Relaxed structures: P4/nmm BiOF(001) on P4mm BaTiO3(100)

5 cells of BiOF(001) on 4 of BaTiO3(100), with [2-10] along [010]; the film is strained by −3.1% and −4.6% in the plane and +4.4% along its normal. The learned potential PET-MAD placed the film on the substrate, for up to three pairs of terminations. DFT then relaxed up to 6 Å on each side of the interface, with the rest of the substrate held and the rest of the film rigid, and the same atoms of each slab alone.

The strained slab of P4/nmm BiOF(001) alone (30 Bi, 30 F and 30 O atoms), relaxed in r2SCAN+rVV10:
90
Lattice="7.9523 0 0 0 8.0758 0 0 0 30.24" pbc="T T F"
F 5.558 0.73 6.543
F 0.785 2.346 6.545
F 3.966 3.96 6.539
F 7.145 5.577 6.536
F 2.378 7.192 6.536
Bi 3.17 1.538 7.341
Bi 6.353 3.154 7.343
Bi 1.581 4.77 7.34
Bi 4.761 6.384 7.343
Bi 7.944 7.997 7.34
O 1.583 0.728 8.688
O 7.15 1.536 8.678
O 4.761 2.348 8.688
O 2.38 3.156 8.678
O 7.946 3.963 8.689
O 5.56 4.77 8.681
O 3.171 5.578 8.689
O 0.788 6.384 8.68
O 6.355 7.19 8.688
O 3.964 7.998 8.68
Bi 5.557 0.731 10.024
Bi 0.787 2.346 10.025
Bi 3.966 3.964 10.027
Bi 7.149 5.578 10.027
Bi 2.375 7.191 10.029
F 3.173 1.538 10.888
F 6.35 3.158 10.886
F 1.578 4.77 10.888
F 4.761 6.386 10.887
F 7.94 8.002 10.887
F 5.579 0.742 12.902
F 0.808 2.357 12.902
F 3.989 3.972 12.902
F 7.169 5.587 12.902
F 2.398 7.202 12.902
Bi 3.188 1.552 13.769
Bi 6.369 3.167 13.769
Bi 1.598 4.782 13.769
Bi 4.779 6.397 13.769
Bi 0.007 8.012 13.769
O 1.599 0.743 15.127
O 7.166 1.552 15.116
O 4.78 2.359 15.127
O 2.394 3.167 15.116
O 0.008 3.974 15.127
O 5.575 4.782 15.116
O 3.189 5.589 15.127
O 0.804 6.397 15.116
O 6.37 7.204 15.127
O 3.985 8.012 15.116
Bi 5.579 0.745 16.475
Bi 0.807 2.36 16.475
Bi 3.988 3.975 16.475
Bi 7.169 5.59 16.475
Bi 2.398 7.205 16.475
F 3.19 1.549 17.341
F 6.371 3.164 17.341
F 1.599 4.779 17.341
F 4.78 6.395 17.341
F 0.009 8.01 17.341
F 5.562 0.732 19.345
F 0.791 2.347 19.345
F 3.972 3.962 19.345
F 7.153 5.577 19.345
F 2.381 7.192 19.345
Bi 3.169 1.546 20.225
Bi 6.349 3.162 20.225
Bi 1.578 4.777 20.225
Bi 4.759 6.392 20.225
Bi 7.94 8.007 20.225
O 1.58 0.737 21.574
O 7.146 1.544 21.562
O 4.761 2.352 21.574
O 2.375 3.16 21.562
O 7.942 3.967 21.574
O 5.556 4.775 21.562
O 3.17 5.582 21.574
O 0.785 6.39 21.562
O 6.351 7.198 21.574
O 3.965 8.005 21.562
Bi 5.556 0.736 22.918
Bi 0.784 2.351 22.918
Bi 3.965 3.966 22.918
Bi 7.146 5.582 22.918
Bi 2.375 7.197 22.918
F 3.175 1.547 23.736
F 6.356 3.162 23.736
F 1.585 4.777 23.736
F 4.766 6.392 23.736
F 7.947 8.008 23.736

The interface (20 Ba, 30 Bi, 30 F, 90 O and 20 Ti atoms), relaxed in r2SCAN+rVV10:
190
Lattice="7.9523 0 0 0 8.0758 0 0 0 51.2" pbc="T T F"
O 0.096 1.929 6.641
O 4.073 1.929 6.641
O 0.096 5.967 6.641
O 4.073 5.967 6.641
O 2.035 3.887 6.663
O 6.011 3.887 6.663
O 2.035 7.925 6.663
O 6.011 7.925 6.663
Ti 1.912 2.096 6.773
Ti 5.888 2.096 6.773
Ti 1.912 6.134 6.773
Ti 5.888 6.134 6.773
Ba 3.957 0.009 8.574
Ba 7.934 0.009 8.574
Ba 3.957 4.047 8.574
Ba 7.934 4.047 8.574
O 2.011 1.966 8.653
O 5.987 1.966 8.653
O 2.011 6.004 8.653
O 5.987 6.004 8.653
O 0.048 1.962 10.641
O 4.024 1.962 10.641
O 2.007 3.935 10.643
O 5.984 3.935 10.643
O 0.048 6 10.641
O 4.024 6 10.641
O 2.007 7.973 10.643
O 5.984 7.973 10.643
Ti 1.919 2.101 10.658
Ti 5.895 2.101 10.658
Ti 1.919 6.139 10.658
Ti 5.895 6.139 10.658
Ba 0 0.013 12.626
Ba 3.976 0.013 12.626
O 1.988 1.974 12.626
O 5.964 1.974 12.626
Ba 0 4.051 12.626
Ba 3.976 4.051 12.626
O 1.988 6.012 12.626
O 5.964 6.012 12.626
O 0 1.974 14.614
O 3.976 1.974 14.614
Ti 1.988 2.087 14.614
Ti 5.964 2.087 14.614
O 1.988 3.953 14.614
O 5.964 3.953 14.614
O 0 6.012 14.614
O 3.976 6.012 14.614
Ti 1.988 6.125 14.614
Ti 5.964 6.125 14.614
O 1.988 7.991 14.614
O 5.964 7.991 14.614
Ba 0 0.013 16.603
Ba 3.976 0.013 16.603
O 1.988 1.974 16.603
O 5.964 1.974 16.603
Ba 0 4.051 16.603
Ba 3.976 4.051 16.603
O 1.988 6.012 16.603
O 5.964 6.012 16.603
O 0 1.974 18.591
O 3.976 1.974 18.591
Ti 1.988 2.087 18.591
Ti 5.964 2.087 18.591
O 1.988 3.953 18.591
O 5.964 3.953 18.591
O 0 6.012 18.591
O 3.976 6.012 18.591
Ti 1.988 6.125 18.591
Ti 5.964 6.125 18.591
O 1.988 7.991 18.591
O 5.964 7.991 18.591
Ba 3.978 0.013 20.556
Ba 7.947 0.013 20.556
O 1.991 1.974 20.571
O 5.966 1.971 20.559
Ba 3.977 4.043 20.555
Ba 7.946 4.044 20.555
O 1.986 6.015 20.591
O 5.962 6.012 20.571
O 0.013 1.986 22.583
O 3.977 1.978 22.587
Ti 1.976 2.069 22.614
Ti 5.952 2.07 22.616
O 1.987 3.98 22.603
O 5.96 3.975 22.587
O 0.006 6.023 22.602
O 3.967 6.023 22.604
Ti 1.979 6.1 22.605
Ti 5.954 6.103 22.616
O 1.986 8.002 22.611
O 5.965 8.002 22.594
Ba 3.93 0.031 24.462
O 1.995 1.979 24.516
O 5.98 1.972 24.485
Ba 0.027 4.025 24.461
Ba 3.983 4.086 24.464
O 5.957 6.005 24.514
Ba 7.931 8.04 24.459
O 1.979 6.009 24.57
F 2.668 0.182 27.239
F 0.942 3.606 27.237
F 4.125 5.013 27.245
F 7.49 6.817 27.24
F 5.736 1.845 27.391
Bi 1.809 5.92 27.964
Bi 0.204 1.07 28.102
Bi 3.392 2.667 28.079
Bi 6.562 4.29 28.092
Bi 4.995 7.54 28.095
O 6.581 0.259 29.437
O 4.181 1.058 29.426
O 1.8 1.874 29.423
O 7.365 2.689 29.42
O 4.973 3.486 29.429
O 2.592 4.292 29.395
O 0.21 5.114 29.399
O 5.779 5.913 29.403
O 3.401 6.715 29.405
O 1.018 7.533 29.4
Bi 1.013 3.509 30.745
Bi 4.169 5.108 30.743
Bi 7.389 6.708 30.75
Bi 2.594 0.241 30.753
Bi 5.773 1.876 30.784
F 0.195 1.065 31.626
F 3.401 2.68 31.622
F 6.574 4.283 31.618
F 1.799 5.907 31.617
F 4.991 7.539 31.628
F 2.6 0.258 33.619
F 5.781 1.873 33.619
F 1.009 3.488 33.619
F 4.19 5.104 33.619
F 7.371 6.719 33.619
Bi 0.209 1.068 34.487
Bi 3.39 2.683 34.487
Bi 6.571 4.298 34.487
Bi 1.8 5.913 34.487
Bi 4.981 7.529 34.487
O 6.572 0.26 35.845
O 4.186 1.068 35.834
O 1.8 1.875 35.845
O 7.367 2.683 35.834
O 4.981 3.49 35.845
O 2.596 4.298 35.834
O 0.21 5.105 35.845
O 5.777 5.913 35.834
O 3.391 6.721 35.845
O 1.006 7.528 35.834
Bi 2.6 0.261 37.193
Bi 5.78 1.877 37.193
Bi 1.009 3.492 37.193
Bi 4.19 5.107 37.193
Bi 7.371 6.722 37.193
F 0.211 1.065 38.059
F 3.392 2.681 38.059
F 6.572 4.296 38.059
F 1.801 5.911 38.059
F 4.982 7.526 38.059
F 2.583 0.248 40.063
F 5.764 1.863 40.063
F 0.992 3.478 40.063
F 4.173 5.093 40.063
F 7.354 6.709 40.063
Bi 0.189 1.063 40.943
Bi 3.37 2.678 40.943
Bi 6.551 4.293 40.943
Bi 1.78 5.908 40.943
Bi 4.961 7.524 40.943
O 6.553 0.253 42.292
O 4.167 1.061 42.28
O 1.782 1.869 42.292
O 7.348 2.676 42.28
O 4.963 3.484 42.292
O 2.577 4.291 42.28
O 0.191 5.099 42.292
O 5.758 5.906 42.28
O 3.372 6.714 42.292
O 0.986 7.521 42.28
Bi 2.576 0.253 43.635
Bi 5.757 1.868 43.635
Bi 0.986 3.483 43.635
Bi 4.167 5.098 43.635
Bi 7.348 6.713 43.635
F 0.196 1.063 44.453
F 3.377 2.678 44.453
F 6.558 4.294 44.453
F 1.787 5.909 44.453
F 4.968 7.524 44.453
